Relaxed structures from a DFT study of Ti substituting for Al at the coincidence interface of NiAl(110) with O-terminated α-quartz SiO2(0001)

They can include metastable forms and reference structures, such as a clean host or a free molecule. Learned potentials proposed many of the starting structures, and made any amorphous part.

A periodic cell (Al91Ni92O96Si40Ti), relaxed in r2SCAN with the first 54 atoms held:
320
Lattice="8.5906 0 0 0 20.2483 0 -0.2055 -1.1179 22.9978" pbc="T T T"
Al 0.323 1.729 0.011
Al 5.979 9.548 0.025
Al 0.394 13.598 -0.001
Ni 4.376 11.595 0.145
Ni 4.623 15.631 0.084
Ni 7.573 15.771 0.084
Al 6.074 5.73 0.183
Ni 1.766 19.882 0.2
Ni 4.412 19.917 0.238
Ni 7.407 20.069 0.189
Ni 7.306 3.6 0.286
Ni 2.131 4.267 0.263
Ni 1.568 7.398 0.301
Ni 7.726 11.599 0.334
Ni 4.506 3.777 0.377
Ni 7.671 7.635 0.387
Ni 3.167 9.546 0.438
Ni 1.755 11.624 0.533
O 2.204 10.683 20.132
Si 1.721 12.199 20.113
Si 6.151 -0.818 20.418
Si 1.805 7.101 20.401
Si 5.924 9.851 20.381
Si 6.051 14.707 20.443
Si 1.688 17.089 20.406
Si 5.831 4.633 20.533
Si 1.35 2.234 20.606
O 5.475 0.411 21.19
O 1.165 8.38 21.202
O 6.087 8.532 21.294
O 2.344 15.921 21.348
O 1.01 3.581 21.419
O 5.422 11.062 21.354
O 6.557 13.489 21.383
O 5.229 15.69 21.448
O 6.41 18.176 21.432
O 2.326 6.003 21.451
Al 2.36 9.73 21.535
O 0.728 17.831 21.503
O 6.87 3.853 21.569
O 1.46 12.817 21.64
O 1.416 0.973 21.668
O 4.889 5.296 21.715
Al -0.101 4.444 22.546
Al 3.287 5 22.596
Al 5.874 12.322 22.563
Al 5.809 16.915 22.613
Al 5.644 0.659 22.918
Al 0.334 8.46 22.94
Al 3.006 16.685 22.894
Al 0.069 16.781 22.876
Al 2.833 0.674 22.972
Al 2.891 12.56 22.989
Ni 1.487 14.754 22.977
Ni 4.698 13.736 1.823
Ni 4.66 17.796 1.839
Ni 7.374 17.815 1.773
Ni 7.426 13.741 1.92
Al 3.175 15.75 1.942
Ni 1.737 17.773 1.902
Ni 7.421 1.65 2.003
Al 0.36 3.657 2.035
Al 3.199 7.735 2.047
Ni 7.482 9.666 2.044
Al 0.327 15.74 1.968
Al 6.057 15.764 1.977
Al 0.268 19.825 2.045
Ni 1.72 1.56 2.062
Ni 4.566 1.612 2.073
Ni 4.496 5.673 2.067
Ni 7.554 5.655 2.067
Al 6.007 7.65 2.077
Al 6.047 11.716 2.06
Ni 1.757 13.713 2.095
Al 3.124 19.818 2.122
Al 6.002 19.866 2.06
Al 6.003 3.663 2.203
Ni 1.765 5.702 2.184
Ni 4.724 9.712 2.174
Al 3.27 11.695 2.244
Al 3.115 3.596 2.251
Al 0.372 7.699 2.261
Ni 1.687 9.724 2.3
Al 0.283 11.725 2.313
Al 0.27 17.775 3.918
Al 3.184 17.778 3.942
Al 6.031 13.759 4.044
Ni 1.752 15.755 3.954
Ni 4.62 15.78 3.982
Ni 7.455 15.763 3.999
Al 6.037 17.795 3.964
Al 0.279 1.599 4.087
Al 3.137 1.587 4.132
Al 6.035 1.6 4.106
Ni 7.492 3.626 4.122
Al 0.311 5.65 4.146
Al 6.038 5.639 4.109
Ni 4.607 7.654 4.064
Ni 7.441 7.652 4.095
Al 6.067 9.694 4.135
Al 0.297 13.759 4.108
Al 3.219 13.754 4.078
Ni 1.685 19.815 4.073
Ni 4.599 19.809 4.062
Ni 7.457 19.816 4.064
Ni 1.677 3.621 4.178
Ni 4.592 3.616 4.169
Al 3.16 5.647 4.167
Ni 1.799 7.688 4.156
Al 0.286 9.706 4.197
Al 3.217 9.701 4.176
Ni 1.777 11.723 4.225
Ni 4.668 11.723 4.203
Ni 7.419 11.755 4.205
Ni 1.72 17.802 5.886
Al 0.356 15.757 6.04
Al 3.138 15.765 6.034
Al 6.032 15.773 6.049
Ni 4.571 17.808 6.002
Ni 7.488 17.771 5.982
Ni 4.601 1.614 6.127
Ni 4.618 5.611 6.146
Al 0.31 7.687 6.138
Al 3.201 7.672 6.132
Al 6.026 7.652 6.106
Ni 7.451 9.7 6.137
Al 0.292 19.819 6.109
Al 3.134 19.832 6.077
Al 6.032 19.819 6.079
Ni 1.679 1.594 6.174
Ni 7.48 1.589 6.166
Al 0.302 3.636 6.216
Al 3.118 3.623 6.161
Al 6.065 3.611 6.184
Ni 1.699 5.679 6.187
Ni 7.492 5.651 6.171
Ni 1.755 9.724 6.18
Ni 4.645 9.695 6.181
Al 0.289 11.736 6.22
Al 3.215 11.731 6.198
Al 6.057 11.755 6.234
Ni 1.767 13.717 6.153
Ni 4.619 13.759 6.156
Ni 7.46 13.765 6.166
Ni 4.485 15.809 8.031
Ni 7.591 15.781 8.025
Al 0.355 17.791 7.954
Al 3.078 17.812 7.956
Al 6.031 17.778 7.967
Al 6.037 1.545 8.14
Al 3.146 1.593 8.099
Ni 4.521 3.618 8.139
Al 6.066 5.636 8.132
Al 3.163 5.661 8.111
Ni 1.799 7.712 8.104
Ni 4.61 7.674 8.128
Ni 7.421 7.677 8.071
Al 0.273 9.706 8.126
Al 3.216 9.705 8.141
Al 6.075 9.716 8.138
Al 0.359 13.741 8.147
Ni 4.547 19.803 8.055
Ni 7.469 19.81 8.131
Ni 1.718 -0.397 8.22
Al 0.283 1.598 8.227
Ni 1.792 11.745 8.219
Ni 4.638 11.732 8.25
Al 3.216 13.743 8.194
Al 5.966 13.849 8.242
Ni 1.725 3.646 8.302
Ni 7.555 3.636 8.265
Al 0.275 5.709 8.292
Ni 1.778 15.724 8.284
Ni 7.393 11.786 8.37
Ni 6.076 15.86 9.843
Ni 4.541 17.768 9.763
Ni 7.476 17.846 9.793
Ni 7.509 13.843 9.941
Ni 4.559 1.587 9.989
Al 5.968 3.588 10.037
Ni 1.864 5.68 10.019
Ni 4.611 5.745 10.011
Ni 0.31 7.646 10.005
Ni 7.498 9.626 10.038
Ni 4.688 9.692 9.989
Ni 1.702 9.782 9.954
Ni 1.678 17.827 9.955
Ni 1.824 1.595 10.05
Ni 7.383 1.645 10.122
Ni 1.78 13.673 10.093
Ni 7.301 5.615 10.235
Al 6.082 7.722 10.175
Ni 5.92 19.735 10.168
Al 0.131 -0.375 10.344
Al 3.249 11.649 10.329
Al 0.246 15.885 10.317
Al 3.291 -0.49 10.432
Al 3.136 7.751 10.392
Al 0.295 11.758 10.353
Al 3.284 15.826 10.356
Al 3.248 3.656 10.49
Al 0.385 3.62 10.58
Al 6.046 11.733 10.605
O 4.543 12.364 11.626
O 3.141 14.559 11.659
Al 6.004 17.532 11.658
O 7.586 11.529 11.784
Al 1.015 8.671 11.918
O 0.177 15.347 12.017
Al 5.53 0.9 12.079
Ti 5.241 5.445 12.246
Al 1.356 18.373 12.183
O 0.315 -0.414 12.315
O 3.626 4.082 12.27
O 0.63 4.188 12.28
O 2.705 8.122 12.303
O 7.106 5.639 12.352
O 2.906 19.207 12.547
O 7.098 1.448 12.643
Si 3.92 13.524 12.657
O 4.606 17.173 12.676
O 7.227 17.391 12.893
O 4.93 7.007 13.054
O 4.443 1.689 13.181
Si 8.396 5.166 13.238
O 0.381 9.614 13.183
Si 8.196 16.187 13.236
Si 8.058 10.92 13.257
Si 8.266 0.66 13.387
Si 4.019 18.427 13.437
Si 3.994 3.142 13.548
O 5.108 14.278 13.487
Si 3.732 7.949 13.553
O 2.92 12.733 13.702
O 0.985 17.234 13.681
O 5.237 19.502 13.736
O 0.612 6.472 13.854
O 0.766 1.702 13.954
O 5.244 4.154 14.013
O 6.706 10.531 14.025
O 0.33 12.107 13.952
O 4.358 9.344 14.063
O 7.546 15.191 14.344
O 7.773 4.45 14.577
O 7.648 -0.173 14.653
O 2.893 3.08 14.716
O 2.996 7.165 14.75
Si 1.751 12.218 14.733
Si 6.073 14.598 14.768
O 3.295 17.924 14.801
Si 5.673 9.713 14.937
Si 6.153 -0.586 15.098
Si 1.817 17.381 15.132
Si 1.7 2.096 15.205
Si 1.464 6.905 15.192
Si 6.315 4.375 15.251
O 2.016 10.779 15.452
O 6.29 8.352 15.575
O 6.236 13.198 15.552
O 1.73 15.905 15.691
O 2.201 0.691 15.823
O 5.434 15.697 15.78
O 0.972 8.302 15.854
O 1.592 13.303 15.915
O 6.13 18.264 15.866
O 5.468 0.573 15.979
O 5.891 5.745 15.978
O 5.267 10.731 16.108
O 1.147 18.473 16.095
O 6.193 3.112 16.213
O 1.481 5.669 16.225
O 0.974 2.977 16.353
Si 1.535 9.674 16.554
Si 6.067 7.195 16.686
Si 5.714 12.167 16.686
Si 1.583 14.679 16.729
Si 5.746 16.964 16.745
Si 1.699 -0.442 16.859
Si 5.659 1.805 16.994
Si 1.244 4.363 17.146
O 4.372 12.714 17.382
O 2.821 9.295 17.454
O 0.335 10.277 17.467
O 0.189 14.798 17.537
O 7.384 7.085 17.628
O 4.755 7.517 17.563
O 4.396 17.222 17.605
O 0.447 0.107 17.691
O 4.231 2.158 17.663
O 6.912 11.985 17.735
O 2.861 14.805 17.703
O 7.04 16.733 17.688
O 2.974 -0.807 17.761
O -0.131 4.641 17.967
O 6.742 1.408 18.099
O 2.567 4.189 18.093
Si 3.858 8.551 18.436
Si 8.044 11.151 18.514
Si 3.83 13.768 18.464
Si 8.135 15.905 18.532
Si 3.869 18.394 18.6
Si 7.941 6 18.69
Si 8.041 0.751 18.771
Si 3.607 3.141 18.78
O 0.8 16.762 19.089
O 4.817 9.596 19.203
O 0.377 12.286 19.23
O 5.112 14.433 19.161
O 5.211 19.069 19.153
O 0.638 6.571 19.443
O 0.197 1.959 19.53
O 4.864 3.858 19.513
O 3.045 7.68 19.541
O 7.33 10.217 19.625
O 2.935 13.099 19.6
O 6.725 5.664 19.696
O 7.6 -0.401 19.801
O 7.421 15.318 19.842
O 2.964 17.908 19.84
O 2.79 2.294 19.879

A periodic cell (Al91Ni92O96Si40Ti), relaxed in r2SCAN with the first 54 atoms held:
320
Lattice="8.5906 0 0 0 20.2483 0 -0.2055 -1.1179 22.9978" pbc="T T T"
Al 0.323 1.729 0.011
Al 5.979 9.548 0.025
Al 0.394 13.598 -0.001
Ni 4.376 11.595 0.145
Ni 4.623 15.631 0.084
Ni 7.573 15.771 0.084
Al 6.074 5.73 0.183
Ni 1.766 19.882 0.2
Ni 4.412 19.917 0.238
Ni 7.407 20.069 0.189
Ni 7.306 3.6 0.286
Ni 2.131 4.267 0.263
Ni 1.568 7.398 0.301
Ni 7.726 11.599 0.334
Ni 4.506 3.777 0.377
Ni 7.671 7.635 0.387
Ni 3.167 9.546 0.438
Ni 1.755 11.624 0.533
O 2.204 10.683 20.132
Si 1.721 12.199 20.113
Si 6.151 -0.818 20.418
Si 1.805 7.101 20.401
Si 5.924 9.851 20.381
Si 6.051 14.707 20.443
Si 1.688 17.089 20.406
Si 5.831 4.633 20.533
Si 1.35 2.234 20.606
O 5.475 0.411 21.19
O 1.165 8.38 21.202
O 6.087 8.532 21.294
O 2.344 15.921 21.348
O 1.01 3.581 21.419
O 5.422 11.062 21.354
O 6.557 13.489 21.383
O 5.229 15.69 21.448
O 6.41 18.176 21.432
O 2.326 6.003 21.451
Al 2.36 9.73 21.535
O 0.728 17.831 21.503
O 6.87 3.853 21.569
O 1.46 12.817 21.64
O 1.416 0.973 21.668
O 4.889 5.296 21.715
Al -0.101 4.444 22.546
Al 3.287 5 22.596
Al 5.874 12.322 22.563
Al 5.809 16.915 22.613
Al 5.644 0.659 22.918
Al 0.334 8.46 22.94
Al 3.006 16.685 22.894
Al 0.069 16.781 22.876
Al 2.833 0.674 22.972
Al 2.891 12.56 22.989
Ni 1.487 14.754 22.977
Ni 4.699 13.733 1.825
Ni 4.661 17.791 1.837
Ni 7.375 17.813 1.772
Ni 7.426 13.739 1.919
Al 3.175 15.745 1.942
Ni 1.737 17.768 1.903
Ni 7.423 1.649 2.009
Al 0.363 3.655 2.034
Al 3.201 7.735 2.05
Al 0.329 15.736 1.968
Al 6.057 15.761 1.977
Al 0.269 19.822 2.047
Ni 1.721 1.559 2.066
Ni 4.568 1.609 2.077
Ni 4.497 5.672 2.063
Ni 7.554 5.652 2.065
Al 6.008 7.65 2.08
Ni 7.481 9.663 2.053
Al 6.048 11.712 2.067
Ni 1.757 13.705 2.099
Al 3.124 19.814 2.124
Al 6.002 19.863 2.062
Al 6.002 3.659 2.203
Ni 1.77 5.703 2.179
Ni 4.723 9.711 2.185
Al 3.269 11.691 2.248
Al 3.116 3.592 2.251
Al 0.372 7.698 2.264
Ni 1.69 9.721 2.307
Al 0.282 11.72 2.317
Al 0.271 17.771 3.919
Al 3.186 17.773 3.942
Al 6.034 13.751 4.047
Ni 1.751 15.748 3.956
Ni 4.621 15.771 3.983
Ni 7.456 15.758 3.998
Al 6.036 17.79 3.964
Al 0.28 1.593 4.094
Al 3.141 1.582 4.139
Al 6.037 1.594 4.112
Ni 7.495 3.62 4.113
Al 0.319 5.644 4.136
Al 6.032 5.636 4.105
Ni 7.438 7.648 4.101
Ni 4.61 7.655 4.072
Al 3.219 13.747 4.079
Al 0.295 13.752 4.11
Ni 1.687 19.813 4.08
Ni 4.6 19.806 4.066
Ni 7.458 19.808 4.065
Ni 1.685 3.615 4.179
Ni 4.591 3.61 4.17
Al 3.169 5.642 4.162
Ni 1.805 7.682 4.161
Al 0.286 9.702 4.206
Al 3.217 9.699 4.19
Al 6.067 9.69 4.155
Ni 1.775 11.718 4.235
Ni 4.665 11.717 4.213
Ni 7.423 11.745 4.219
Ni 1.722 17.796 5.885
Al 0.354 15.751 6.042
Al 3.138 15.759 6.034
Al 6.035 15.761 6.048
Ni 4.571 17.799 6.002
Ni 7.489 17.764 5.982
Ni 4.607 1.612 6.142
Ni 7.489 5.644 6.129
Al 0.307 7.681 6.134
Al 3.208 7.664 6.146
Al 6.033 7.65 6.127
Ni 1.766 13.72 6.149
Al 0.293 19.812 6.114
Al 3.136 19.826 6.084
Al 6.034 19.813 6.082
Ni 1.681 1.586 6.184
Ni 7.483 1.588 6.184
Al 0.304 3.627 6.212
Al 3.125 3.614 6.174
Al 6.068 3.605 6.177
Ni 4.612 5.604 6.155
Ni 1.719 5.667 6.17
Ni 1.75 9.718 6.196
Ni 4.636 9.688 6.206
Ni 7.464 9.699 6.167
Al 0.299 11.725 6.24
Al 3.207 11.718 6.219
Al 6.051 11.743 6.24
Ni 7.466 13.748 6.177
Ni 4.612 13.751 6.152
Ni 4.486 15.795 8.03
Ni 7.589 15.767 8.026
Al 0.357 17.778 7.955
Al 3.08 17.799 7.957
Al 6.032 17.765 7.966
Al 3.153 1.585 8.108
Ni 4.553 3.604 8.147
Al 6.09 5.633 8.106
Ni 1.796 7.688 8.105
Ni 7.461 7.679 8.113
Ni 4.55 19.788 8.06
Ni 7.468 19.793 8.133
Al 6.039 1.531 8.153
Al 0.283 1.578 8.242
Al 3.157 5.646 8.154
Al 0.288 5.699 8.209
Ni 4.594 7.65 8.164
Al 0.297 9.692 8.185
Al 3.189 9.676 8.187
Al 6.073 9.688 8.157
Al 0.362 13.732 8.159
Al 3.217 13.724 8.197
Al 5.963 13.832 8.235
Ni 1.724 19.839 8.23
Ni 1.715 3.622 8.299
Ni 7.552 3.615 8.273
Ni 1.79 11.728 8.268
Ni 4.638 11.703 8.26
Ni 1.781 15.709 8.286
Ni 7.395 11.767 8.357
Ni 6.073 15.843 9.845
Ni 4.546 17.755 9.763
Ni 7.476 17.827 9.794
Ni 7.489 13.823 9.944
Ni 4.564 1.577 10.001
Ni 1.739 5.615 10.033
Ni 4.675 5.687 9.966
Ni 4.685 9.651 10.011
Ni 1.679 17.81 9.956
Ni 1.836 1.581 10.059
Ni 7.366 1.629 10.139
Al 5.979 3.595 10.082
Ni 7.428 5.588 10.132
Ni 0.354 7.636 10.07
Ni 7.466 9.6 10.076
Ni 1.701 9.741 10.056
Ni 1.796 13.659 10.107
Al 6.085 7.659 10.194
Ni 5.922 19.724 10.177
Al 0.128 -0.39 10.345
Al 3.264 11.627 10.344
Al 0.287 11.779 10.34
Al 0.245 15.863 10.319
Al 3.298 -0.505 10.441
Ti 3.084 7.682 10.408
Al 3.289 15.816 10.354
Al 3.249 3.656 10.495
Al 0.378 3.548 10.632
Al 6.044 11.73 10.585
O 4.565 12.356 11.628
O 7.617 11.342 11.72
O 3.152 14.547 11.655
Al 6.005 17.515 11.66
O 0.19 15.341 12.025
Al 5.534 0.886 12.1
Al 0.908 8.045 12.239
Al 1.361 18.363 12.18
O 0.315 -0.428 12.316
O 3.625 4.144 12.263
O 0.628 4.176 12.323
Al 5.263 5.41 12.289
O 7.069 5.61 12.305
O 2.733 7.979 12.372
O 2.912 19.206 12.538
O 7.105 1.44 12.658
Si 3.94 13.518 12.653
O 4.613 17.173 12.69
O 7.231 17.381 12.894
O 0.417 9.438 13.118
O 4.448 1.727 13.162
Si 8.341 5.189 13.187
O 4.973 6.852 13.182
Si 8.123 10.754 13.196
Si 8.205 16.183 13.24
Si 8.278 0.65 13.389
Si 4.024 18.433 13.437
Si 4.003 3.186 13.522
O 5.125 14.282 13.478
Si 3.815 7.827 13.595
O 0.622 6.607 13.709
O 2.951 12.724 13.702
O 0.99 17.236 13.682
O 5.238 19.52 13.73
O 0.393 11.974 13.843
O 0.795 1.686 13.938
O 5.286 4.193 13.949
O 4.4 9.267 14.046
O 6.773 10.435 14.005
O 7.558 15.186 14.35
O 7.787 4.592 14.605
O 7.656 -0.175 14.659
O 2.918 3.098 14.711
Si 1.759 12.187 14.693
O 2.989 7.153 14.813
Si 6.083 14.593 14.766
O 3.295 17.937 14.802
Si 5.705 9.664 14.915
Si 6.159 -0.588 15.097
Si 1.819 17.389 15.135
Si 1.727 2.099 15.184
Si 6.31 4.406 15.23
Si 1.447 6.935 15.18
O 2.037 10.777 15.462
O 6.24 13.188 15.542
O 6.312 8.319 15.598
O 1.727 15.913 15.694
O 2.224 0.701 15.823
O 0.942 8.318 15.845
O 1.521 13.304 15.837
O 5.44 15.687 15.78
O 6.126 18.254 15.85
O 5.469 0.56 15.986
O 5.839 5.713 16.035
O 6.213 3.091 16.127
O 1.372 5.652 16.136
O 5.291 10.715 16.057
O 1.15 18.487 16.091
O 0.968 2.972 16.32
Si 1.541 9.676 16.557
Si 6.063 7.173 16.707
Si 5.726 12.142 16.665
Si 1.572 14.657 16.696
Si 5.75 16.957 16.74
Si 1.709 -0.43 16.856
Si 5.672 1.819 16.965
Si 1.225 4.359 17.108
O 2.822 9.27 17.448
O 4.388 12.67 17.386
O 0.352 10.273 17.48
O 0.195 14.786 17.534
O 4.251 2.198 17.636
O 7.393 7.062 17.628
O 4.764 7.512 17.593
O 2.869 14.747 17.647
O 4.402 17.216 17.605
O 0.462 0.126 17.69
O 6.924 11.965 17.713
O 7.051 16.73 17.676
O 2.982 -0.808 17.757
O 2.572 4.217 18.028
O -0.125 4.624 17.97
O 6.757 1.438 18.075
Si 3.861 8.551 18.446
Si 3.839 13.742 18.449
Si 8.049 11.146 18.516
Si 8.141 15.897 18.524
Si 3.871 18.391 18.598
Si 3.601 3.171 18.748
Si 7.951 5.984 18.693
Si 8.04 0.762 18.762
O 0.805 16.752 19.088
O 4.814 9.607 19.204
O 0.373 12.285 19.235
O 5.108 14.423 19.159
O 5.21 19.066 19.155
O 0.652 6.564 19.433
O 0.185 1.96 19.543
O 4.849 3.885 19.504
O 3.049 7.688 19.555
O 7.33 10.214 19.625
O 2.932 13.097 19.591
O 6.738 5.659 19.704
O 7.591 -0.398 19.783
O 2.771 2.321 19.839
O 7.418 15.315 19.833
O 2.962 17.907 19.835

A periodic cell (Al91Ni92O96Si40Ti), relaxed in r2SCAN with the first 54 atoms held:
320
Lattice="8.5906 0 0 0 20.2483 0 -0.2055 -1.1179 22.9978" pbc="T T T"
Al 0.323 1.729 0.011
Al 5.979 9.548 0.025
Al 0.394 13.598 -0.001
Ni 4.376 11.595 0.145
Ni 4.623 15.631 0.084
Ni 7.573 15.771 0.084
Al 6.074 5.73 0.183
Ni 1.766 19.882 0.2
Ni 4.412 19.917 0.238
Ni 7.407 20.069 0.189
Ni 7.306 3.6 0.286
Ni 2.131 4.267 0.263
Ni 1.568 7.398 0.301
Ni 7.726 11.599 0.334
Ni 4.506 3.777 0.377
Ni 7.671 7.635 0.387
Ni 3.167 9.546 0.438
Ni 1.755 11.624 0.533
O 2.204 10.683 20.132
Si 1.721 12.199 20.113
Si 6.151 -0.818 20.418
Si 1.805 7.101 20.401
Si 5.924 9.851 20.381
Si 6.051 14.707 20.443
Si 1.688 17.089 20.406
Si 5.831 4.633 20.533
Si 1.35 2.234 20.606
O 5.475 0.411 21.19
O 1.165 8.38 21.202
O 6.087 8.532 21.294
O 2.344 15.921 21.348
O 1.01 3.581 21.419
O 5.422 11.062 21.354
O 6.557 13.489 21.383
O 5.229 15.69 21.448
O 6.41 18.176 21.432
O 2.326 6.003 21.451
Al 2.36 9.73 21.535
O 0.728 17.831 21.503
O 6.87 3.853 21.569
O 1.46 12.817 21.64
O 1.416 0.973 21.668
O 4.889 5.296 21.715
Al -0.101 4.444 22.546
Al 3.287 5 22.596
Al 5.874 12.322 22.563
Al 5.809 16.915 22.613
Al 5.644 0.659 22.918
Al 0.334 8.46 22.94
Al 3.006 16.685 22.894
Al 0.069 16.781 22.876
Al 2.833 0.674 22.972
Al 2.891 12.56 22.989
Ni 1.487 14.754 22.977
Ni 4.697 13.741 1.829
Ni 4.657 17.797 1.838
Ni 7.373 17.819 1.771
Ni 7.425 13.745 1.923
Al 3.172 15.752 1.945
Ni 1.734 17.773 1.9
Ni 1.721 1.568 2.05
Ni 7.417 1.659 1.993
Al 0.362 3.667 2.022
Al 0.326 15.743 1.972
Al 6.056 15.769 1.98
Al 0.268 19.828 2.034
Al 5.999 19.87 2.049
Ni 4.561 1.617 2.056
Ni 4.494 5.682 2.066
Ni 7.553 5.662 2.067
Al 3.196 7.745 2.058
Al 6.006 7.66 2.083
Ni 7.479 9.672 2.057
Al 6.046 11.721 2.069
Ni 1.755 13.715 2.1
Al 3.119 19.819 2.113
Al 3.115 3.607 2.244
Al 5.998 3.675 2.196
Ni 1.763 5.711 2.181
Ni 4.72 9.72 2.187
Al 0.371 7.714 2.266
Ni 1.691 9.735 2.315
Al 0.281 11.731 2.32
Al 3.268 11.703 2.251
Al 0.272 17.785 3.918
Al 3.171 17.787 3.942
Ni 1.747 15.765 3.968
Ni 4.614 15.792 3.988
Ni 7.456 15.773 4.008
Al 6.034 17.804 3.958
Ni 4.589 19.817 4.038
Ni 7.457 19.829 4.035
Al 0.277 1.616 4.057
Al 3.137 1.602 4.109
Al 6.025 1.617 4.079
Ni 7.492 3.642 4.093
Al 0.314 5.669 4.141
Al 6.029 5.659 4.104
Ni 4.607 7.676 4.08
Ni 7.438 7.667 4.108
Al 0.292 13.77 4.118
Al 3.217 13.766 4.086
Al 6.028 13.77 4.053
Ni 1.682 19.83 4.056
Ni 1.68 3.639 4.16
Ni 4.584 3.637 4.157
Al 3.161 5.67 4.162
Ni 1.795 7.704 4.171
Al 0.282 9.723 4.218
Al 3.212 9.719 4.201
Al 6.066 9.711 4.161
Ni 1.772 11.737 4.24
Ni 4.662 11.734 4.217
Ni 7.42 11.77 4.223
Ni 1.712 17.831 5.909
Al 6.026 15.789 6.048
Ni 4.556 17.823 5.986
Ni 7.495 17.782 5.975
Al 6.026 19.84 6.024
Ni 1.674 1.623 6.125
Ni 7.474 1.626 6.109
Ni 4.593 1.653 6.098
Ni 7.483 5.686 6.138
Al 6.027 7.688 6.132
Al 0.354 15.78 6.063
Al 3.132 15.791 6.052
Al 0.277 19.839 6.075
Al 3.131 19.856 6.054
Al 6.061 3.649 6.15
Al 0.298 3.667 6.185
Al 3.114 3.653 6.151
Ni 4.603 5.644 6.155
Ni 1.714 5.707 6.177
Al 0.306 7.718 6.159
Al 3.197 7.702 6.156
Ni 4.634 9.723 6.222
Ni 7.46 9.73 6.182
Ni 1.741 9.751 6.22
Al 0.294 11.761 6.248
Al 3.204 11.753 6.222
Al 6.048 11.775 6.248
Ni 1.767 13.75 6.152
Ni 4.609 13.784 6.169
Ni 7.457 13.783 6.183
Al 6.018 17.805 7.923
Ni 7.569 15.807 8.034
Al 0.339 17.831 7.997
Al 3.08 17.856 7.972
Ni 4.585 19.847 8
Al 3.132 1.617 8.064
Al 6.031 1.593 8.07
Ni 4.532 3.645 8.126
Al 3.151 5.684 8.147
Al 6.08 5.675 8.105
Ni 1.784 7.732 8.13
Ni 7.437 7.73 8.128
Ni 4.483 15.839 8.054
Ni 7.437 19.846 8.08
Ni 1.666 -0.372 8.157
Al 0.273 1.621 8.165
Ni 7.534 3.667 8.219
Al 0.277 5.734 8.216
Ni 4.602 7.698 8.157
Al 0.285 9.74 8.208
Al 3.187 9.723 8.193
Al 6.066 9.745 8.177
Al 0.366 13.786 8.168
Al 3.211 13.771 8.213
Ni 1.714 3.678 8.267
Ni 4.626 11.745 8.272
Ni 1.791 11.771 8.269
Al 5.962 13.872 8.258
Ni 1.792 15.766 8.337
Ni 7.4 11.824 8.357
Ni 4.594 17.836 9.758
Ni 7.384 17.886 9.792
Ni 4.587 1.656 9.93
Ni 6.051 15.867 9.867
Ni 1.784 1.655 10.004
Ni 7.354 1.687 10.034
Ni 1.749 5.684 10.026
Ni 4.664 5.742 9.96
Ni 4.667 9.68 10.028
Ni 7.498 13.851 9.97
Ni 1.702 17.883 10.006
Al 3.238 -0.396 10.141
Al 5.975 3.663 10.053
Ni 7.408 5.632 10.143
Ni 0.318 7.67 10.055
Ni 7.439 9.646 10.104
Ni 1.725 9.742 10.057
Ni 1.794 13.697 10.129
Ni 5.935 -0.429 10.162
Al 6.085 7.698 10.225
Al 0.305 11.788 10.331
Al 0.224 15.956 10.291
Ti 0.093 -0.361 10.351
Al 3.129 7.704 10.415
Al 3.247 11.653 10.352
Al 3.319 15.886 10.408
Al 3.234 3.719 10.475
Al 0.375 3.612 10.621
Al 6.033 11.783 10.562
O 4.556 12.379 11.626
O 7.627 11.29 11.687
O 3.137 14.572 11.664
Al 5.996 17.634 11.712
Al 5.615 1.03 12.003
O 0.105 15.346 11.957
Al 0.931 8.005 12.214
O 3.638 4.141 12.253
O 0.637 4.172 12.33
Al 5.264 5.378 12.286
O 7.071 5.59 12.306
O 2.758 7.949 12.292
Al 1.38 18.414 12.278
O 0.232 -0.431 12.368
O 4.485 17.235 12.531
Si 3.925 13.533 12.658
O 7.073 1.488 12.834
O 7.136 17.313 12.981
O 2.729 19.178 13.044
O 4.417 1.694 13.072
O 0.453 9.409 13.086
Si 8.342 5.176 13.194
O 4.974 6.827 13.162
Si 8.141 10.713 13.17
Si 8.171 16.139 13.236
Si 8.241 0.637 13.485
Si 4.009 3.149 13.494
Si 3.818 7.819 13.541
O 5.103 14.297 13.485
Si 3.961 18.32 13.579
O 0.626 6.598 13.697
O 2.939 12.726 13.699
O 0.955 17.141 13.683
O 0.399 11.944 13.81
O 5.303 4.146 13.931
O 5.211 19.338 13.868
O 0.808 1.632 13.997
O 4.419 9.257 13.982
O 6.802 10.391 13.991
O 7.571 15.084 14.319
O 7.789 4.594 14.616
O 7.64 -0.227 14.733
O 2.943 3.071 14.698
Si 1.752 12.162 14.68
O 2.98 7.183 14.771
Si 6.085 14.561 14.766
Si 5.709 9.632 14.884
O 3.377 17.524 14.889
Si 1.801 17.29 15.139
Si 6.14 -0.64 15.176
Si 1.759 2.083 15.208
Si 6.308 4.382 15.226
Si 1.452 6.933 15.167
O 2.039 10.749 15.443
O 6.202 13.148 15.533
O 6.296 8.283 15.573
O 0.935 8.305 15.846
O 1.491 13.259 15.835
O 5.487 15.672 15.783
O 1.495 15.887 15.801
O 2.289 0.73 15.897
O 5.438 0.564 15.982
O 5.814 5.688 16.021
O 5.287 10.676 16.03
O 6.148 18.267 16.038
O 1.21 18.522 15.975
O 6.223 3.081 16.141
O 1.403 5.652 16.127
O 0.99 2.98 16.318
Si 1.55 9.658 16.552
Si 6.053 7.146 16.694
Si 5.723 12.093 16.659
Si 1.541 14.584 16.736
Si 1.759 -0.463 16.84
Si 5.786 16.898 16.801
Si 5.687 1.8 16.969
Si 1.248 4.363 17.105
O 2.837 9.253 17.434
O 4.401 12.596 17.424
O 0.376 10.255 17.491
O 7.39 7.038 17.607
O 4.769 7.495 17.598
O 2.914 14.701 17.576
O 0.524 0.049 17.729
O 4.28 2.182 17.669
O 6.941 11.921 17.683
O 0.232 14.626 17.683
O 7.119 16.617 17.667
O 4.465 17.096 17.724
O 3.035 19.33 17.697
O 6.806 1.391 18.035
O 2.594 4.215 18.026
O -0.101 4.625 17.97
Si 3.868 8.541 18.444
Si 3.855 13.716 18.438
Si 8.058 11.124 18.515
Si 8.181 15.822 18.566
Si 3.9 18.333 18.614
Si 7.955 5.979 18.687
Si 8.077 0.725 18.754
Si 3.611 3.165 18.755
O 0.837 16.717 19.082
O 4.815 9.602 19.203
O 5.126 14.399 19.152
O 5.216 19.063 19.157
O 0.362 12.263 19.253
O 0.649 6.575 19.43
O 0.202 1.943 19.529
O 4.853 3.886 19.509
O 3.051 7.686 19.556
O 7.33 10.197 19.624
O 2.913 13.118 19.581
O 6.745 5.652 19.702
O 7.598 -0.404 19.796
O 2.776 2.327 19.851
O 7.43 15.334 19.894
O 2.962 17.923 19.858
